Relaxed crystal structures

LiAlSi4O10 (P2/c), relaxed in r2SCAN:
{"group": "P2/c", "cell": {"a": 7.656, "b": 5.142, "c": 11.802, "beta": 113.08}, "sites": [["Li", "2e", 0, 0.2563, 0.25], ["Al", "2e", 0, 0.7566, 0.25], ["Si", "4g", 0.2891, 0.4849, 0.4981], ["Si", "4g", 0.2891, 0.0121, 0.1478], ["O", "2b", 0.5, 0.5, 0], ["O", "2f", 0.5, 0.9649, 0.25], ["O", "4g", 0.1332, 0.4651, 0.8616], ["O", "4g", 0.1349, 0.0214, 0.7078], ["O", "4g", 0.2513, 0.195, 0.5373], ["O", "4g", 0.2693, 0.3054, 0.0946]]}

LiAlB14 (Imma), relaxed in r2SCAN:
{"group": "Imma", "cell": {"a": 5.84, "b": 10.319, "c": 8.12}, "sites": [["Li", "4e", 0, 0.25, 0.6493], ["Al", "4c", 0.25, 0.25, 0.25], ["B", "16j", 0.1589, 0.0622, 0.8357], ["B", "16j", 0.2489, 0.0799, 0.0435], ["B", "8h", 0, 0.1665, 0.9677], ["B", "8h", 0, 0.0856, 0.1695], ["B", "8h", 0, 0.1498, 0.3801]]}

Be3Al2C3 (P63/mmc), relaxed in r2SCAN:
{"group": "P6_3/mmc", "cell": {"a": 3.137, "c": 16.605}, "sites": [["Be", "2c", "1/3", "2/3", 0.25], ["Be", "4f", "1/3", "2/3", 0.9629], ["Al", "4e", 0, 0, 0.1359], ["C", "2b", 0, 0, 0.25], ["C", "4f", "1/3", "2/3", 0.0748]]}

MgBeAlB13 (C2/m), relaxed in r2SCAN:
{"group": "I2/m", "cell": {"a": 10.4, "b": 6.004, "c": 8.18, "beta": 89.88}, "sites": [["Mg", "4i", 0.2499, 0, 0.64], ["Al", "4e", 0.25, 0.25, 0.25], ["B", "8j", 0.0604, 0.1563, 0.8353], ["B", "8j", 0.4383, 0.1572, 0.8362], ["B", "8j", 0.0792, 0.2475, 0.0423], ["B", "8j", 0.4198, 0.2358, 0.0425], ["B", "4i", 0.1658, 0, 0.9654], ["B", "4i", 0.3339, 0, 0.9666], ["B", "4i", 0.0899, 0, 0.1637], ["B", "4i", 0.4166, 0, 0.174], ["Be", "4i", 0.1476, 0, 0.3831], ["B", "4i", 0.357, 0, 0.3807]]}

Be28Al3C14N3 (Imm2), relaxed in r2SCAN:
{"group": "Imm2", "cell": {"a": 3.065, "b": 52.312, "c": 4.328}, "sites": [["N", "2a", 0, 0, 0.97], ["Al", "2b", 0, 0.5, 0.2196], ["N", "4d", 0, 0.4694, 0.976], ["Al", "4d", 0, 0.0286, 0.2249], ["C", "4d", 0, 0.0612, 0.0039], ["Be", "4d", 0, 0.443, 0.2415], ["Be", "4d", 0, 0.437, 0.7334], ["C", "4d", 0, 0.4108, 0.0008], ["Be", "4d", 0, 0.0902, 0.2532], ["Be", "4d", 0, 0.0886, 0.7507], ["C", "4d", 0, 0.1188, 0.0002], ["Be", "4d", 0, 0.3817, 0.2494], ["Be", "4d", 0, 0.381, 0.7479], ["C", "4d", 0, 0.3522, 0], ["Be", "4d", 0, 0.148, 0.2501], ["Be", "4d", 0, 0.1478, 0.7507], ["C", "4d", 0, 0.1771, 0.0001], ["Be", "4d", 0, 0.323, 0.2498], ["Be", "4d", 0, 0.3229, 0.7499], ["C", "4d", 0, 0.2938, 0], ["Be", "4d", 0, 0.2062, 0.2499], ["Be", "4d", 0, 0.2062, 0.7503], ["C", "4d", 0, 0.2354, 0.0001], ["Be", "4d", 0, 0.2646, 0.2499], ["Be", "4d", 0, 0.2646, 0.7502]]}

Be18Al2C9N2 (R3m), relaxed in r2SCAN:
{"group": "R3m", "cell": {"a": 3.057, "c": 82.928}, "sites": [["N", "3a", 0, 0, 0], ["N", "3a", 0, 0, 0.6361], ["Al", "3a", 0, 0, 0.6141], ["Al", "3a", 0, 0, 0.9782], ["C", "3a", 0, 0, 0.3614], ["C", "3a", 0, 0, 0.7249], ["C", "3a", 0, 0, 0.0883], ["C", "3a", 0, 0, 0.4517], ["C", "3a", 0, 0, 0.8152], ["C", "3a", 0, 0, 0.1786], ["C", "3a", 0, 0, 0.542], ["C", "3a", 0, 0, 0.9055], ["C", "3a", 0, 0, 0.2689], ["Be", "3a", 0, 0, 0.3379], ["Be", "3a", 0, 0, 0.0203], ["Be", "3a", 0, 0, 0.3836], ["Be", "3a", 0, 0, 0.7471], ["Be", "3a", 0, 0, 0.1105], ["Be", "3a", 0, 0, 0.474], ["Be", "3a", 0, 0, 0.8374], ["Be", "3a", 0, 0, 0.2008], ["Be", "3a", 0, 0, 0.5643], ["Be", "3a", 0, 0, 0.9277], ["Be", "3a", 0, 0, 0.7019], ["Be", "3a", 0, 0, 0.0653], ["Be", "3a", 0, 0, 0.4288], ["Be", "3a", 0, 0, 0.7922], ["Be", "3a", 0, 0, 0.1557], ["Be", "3a", 0, 0, 0.5191], ["Be", "3a", 0, 0, 0.8825], ["Be", "3a", 0, 0, 0.246]]}

Be15Al2Si2C11 (P3m1), relaxed in r2SCAN:
{"group": "P3m1", "cell": {"a": 3.084, "c": 28.247}, "sites": [["C", "1a", 0, 0, 0], ["Be", "1b", "1/3", "2/3", 0], ["Si", "1a", 0, 0, 0.0645], ["Si", "1a", 0, 0, 0.9355], ["C", "1b", "1/3", "2/3", 0.087], ["C", "1b", "1/3", "2/3", 0.913], ["Al", "1b", "1/3", "2/3", 0.1556], ["Al", "1b", "1/3", "2/3", 0.8443], ["C", "1c", "2/3", "1/3", 0.1916], ["C", "1a", 0, 0, 0.2797], ["C", "1b", "1/3", "2/3", 0.3678], ["C", "1c", "2/3", "1/3", 0.4559], ["C", "1a", 0, 0, 0.544], ["C", "1b", "1/3", "2/3", 0.6321], ["C", "1c", "2/3", "1/3", 0.7202], ["C", "1a", 0, 0, 0.8083], ["Be", "1c", "2/3", "1/3", 0.2576], ["Be", "1a", 0, 0, 0.3457], ["Be", "1b", "1/3", "2/3", 0.4338], ["Be", "1c", "2/3", "1/3", 0.5219], ["Be", "1a", 0, 0, 0.61], ["Be", "1b", "1/3", "2/3", 0.6981], ["Be", "1c", "2/3", "1/3", 0.7861], ["Be", "1a", 0, 0, 0.2138], ["Be", "1b", "1/3", "2/3", 0.3018], ["Be", "1c", "2/3", "1/3", 0.3899], ["Be", "1a", 0, 0, 0.478], ["Be", "1b", "1/3", "2/3", 0.5661], ["Be", "1c", "2/3", "1/3", 0.6542], ["Be", "1a", 0, 0, 0.7423]]}

Be16Al2Si2C11 (P-3m1), relaxed in r2SCAN:
{"group": "P-3m1", "cell": {"a": 3.076, "c": 29.487}, "sites": [["Si", "2c", 0, 0, 0.0404], ["C", "2d", "1/3", "2/3", 0.0617], ["Al", "2d", "1/3", "2/3", 0.1276], ["C", "2d", "1/3", "2/3", 0.8378], ["C", "2c", 0, 0, 0.2467], ["C", "2d", "1/3", "2/3", 0.3311], ["C", "2d", "1/3", "2/3", 0.5845], ["C", "1b", 0, 0, 0.5], ["Be", "2d", "1/3", "2/3", 0.7745], ["Be", "2c", 0, 0, 0.3099], ["Be", "2d", "1/3", "2/3", 0.3944], ["Be", "2d", "1/3", "2/3", 0.5212], ["Be", "2c", 0, 0, 0.1834], ["Be", "2d", "1/3", "2/3", 0.2678], ["Be", "2d", "1/3", "2/3", 0.6477], ["Be", "2c", 0, 0, 0.4367]]}

Be9AlC5 (R-3m), relaxed in r2SCAN:
{"group": "R-3m", "cell": {"a": 3.065, "c": 81.406}, "sites": [["Al", "6c", 0, 0, 0.0161], ["C", "6c", 0, 0, 0.3623], ["C", "6c", 0, 0, 0.7262], ["C", "6c", 0, 0, 0.0901], ["C", "6c", 0, 0, 0.4541], ["C", "6c", 0, 0, 0.818], ["Be", "6c", 0, 0, 0.3852], ["Be", "6c", 0, 0, 0.7491], ["Be", "6c", 0, 0, 0.1131], ["Be", "6c", 0, 0, 0.477], ["Be", "6c", 0, 0, 0.841], ["Be", "6c", 0, 0, 0.7032], ["Be", "6c", 0, 0, 0.0672], ["Be", "6c", 0, 0, 0.4311], ["Be", "6c", 0, 0, 0.7951]]}

Be18Al2SiC11 (P3m1), relaxed in r2SCAN:
{"group": "P3m1", "cell": {"a": 3.07, "c": 29.573}, "sites": [["Si", "1a", 0, 0, 0], ["C", "1b", "1/3", "2/3", 0.0214], ["Al", "1b", "1/3", "2/3", 0.0871], ["Al", "1a", 0, 0, 0.915], ["C", "1c", "2/3", "1/3", 0.1215], ["C", "1a", 0, 0, 0.2058], ["C", "1b", "1/3", "2/3", 0.29], ["C", "1c", "2/3", "1/3", 0.3742], ["C", "1a", 0, 0, 0.4585], ["C", "1b", "1/3", "2/3", 0.5427], ["C", "1c", "2/3", "1/3", 0.627], ["C", "1a", 0, 0, 0.7113], ["C", "1b", "1/3", "2/3", 0.7955], ["C", "1c", "2/3", "1/3", 0.8797], ["Be", "1c", "2/3", "1/3", 0.1847], ["Be", "1a", 0, 0, 0.269], ["Be", "1b", "1/3", "2/3", 0.3533], ["Be", "1c", "2/3", "1/3", 0.4375], ["Be", "1a", 0, 0, 0.5218], ["Be", "1b", "1/3", "2/3", 0.606], ["Be", "1c", "2/3", "1/3", 0.6903], ["Be", "1a", 0, 0, 0.7746], ["Be", "1b", "1/3", "2/3", 0.8589], ["Be", "1a", 0, 0, 0.1427], ["Be", "1b", "1/3", "2/3", 0.2269], ["Be", "1c", "2/3", "1/3", 0.3112], ["Be", "1a", 0, 0, 0.3955], ["Be", "1b", "1/3", "2/3", 0.4797], ["Be", "1c", "2/3", "1/3", 0.564], ["Be", "1a", 0, 0, 0.6482], ["Be", "1b", "1/3", "2/3", 0.7325], ["Be", "1c", "2/3", "1/3", 0.8168]]}

Be18Al2SiC11 (P-3m1), relaxed in r2SCAN:
{"group": "P-3m1", "cell": {"a": 3.07, "c": 59.114}, "sites": [["Si", "2c", 0, 0, 0.0202], ["C", "2d", "1/3", "2/3", 0.0308], ["Al", "2d", "1/3", "2/3", 0.0637], ["Al", "2c", 0, 0, 0.4778], ["C", "2d", "2/3", "1/3", 0.0809], ["C", "2c", 0, 0, 0.1231], ["C", "2d", "1/3", "2/3", 0.1652], ["C", "2d", "2/3", "1/3", 0.2074], ["C", "2c", 0, 0, 0.2495], ["C", "2d", "1/3", "2/3", 0.2916], ["C", "2d", "2/3", "1/3", 0.3338], ["C", "2c", 0, 0, 0.3759], ["C", "2d", "1/3", "2/3", 0.4181], ["C", "2d", "2/3", "1/3", 0.4602], ["Be", "2d", "2/3", "1/3", 0.1125], ["Be", "2c", 0, 0, 0.1547], ["Be", "2d", "1/3", "2/3", 0.1968], ["Be", "2d", "2/3", "1/3", 0.2389], ["Be", "2c", 0, 0, 0.2811], ["Be", "2d", "1/3", "2/3", 0.3232], ["Be", "2d", "2/3", "1/3", 0.3654], ["Be", "2c", 0, 0, 0.4075], ["Be", "2d", "1/3", "2/3", 0.4497], ["Be", "2c", 0, 0, 0.0915], ["Be", "2d", "1/3", "2/3", 0.1336], ["Be", "2d", "2/3", "1/3", 0.1758], ["Be", "2c", 0, 0, 0.2179], ["Be", "2d", "1/3", "2/3", 0.2601], ["Be", "2d", "2/3", "1/3", 0.3022], ["Be", "2c", 0, 0, 0.3444], ["Be", "2d", "1/3", "2/3", 0.3865], ["Be", "2d", "2/3", "1/3", 0.4286]]}

Be18Al2SiC11 (P-3m1), relaxed in r2SCAN:
{"group": "P-3m1", "cell": {"a": 3.07, "c": 59.139}, "sites": [["C", "1a", 0, 0, 0], ["Al", "2d", "1/3", "2/3", 0.0174], ["Si", "2d", "1/3", "2/3", 0.06], ["C", "2d", "2/3", "1/3", 0.0707], ["Al", "2d", "2/3", "1/3", 0.1036], ["C", "2c", 0, 0, 0.1208], ["C", "2d", "1/3", "2/3", 0.163], ["C", "2d", "2/3", "1/3", 0.2051], ["C", "2c", 0, 0, 0.2472], ["C", "2d", "1/3", "2/3", 0.2893], ["C", "2d", "2/3", "1/3", 0.3315], ["C", "2c", 0, 0, 0.3736], ["C", "2d", "1/3", "2/3", 0.4157], ["C", "2d", "2/3", "1/3", 0.4579], ["C", "1b", 0, 0, 0.5], ["Be", "2c", 0, 0, 0.1524], ["Be", "2d", "1/3", "2/3", 0.1945], ["Be", "2d", "2/3", "1/3", 0.2367], ["Be", "2c", 0, 0, 0.2788], ["Be", "2d", "1/3", "2/3", 0.3209], ["Be", "2d", "2/3", "1/3", 0.3631], ["Be", "2c", 0, 0, 0.4052], ["Be", "2d", "1/3", "2/3", 0.4473], ["Be", "2d", "2/3", "1/3", 0.4894], ["Be", "2d", "1/3", "2/3", 0.1314], ["Be", "2d", "2/3", "1/3", 0.1735], ["Be", "2c", 0, 0, 0.2156], ["Be", "2d", "1/3", "2/3", 0.2578], ["Be", "2d", "2/3", "1/3", 0.2999], ["Be", "2c", 0, 0, 0.342], ["Be", "2d", "1/3", "2/3", 0.3842], ["Be", "2d", "2/3", "1/3", 0.4263], ["Be", "2c", 0, 0, 0.4684]]}
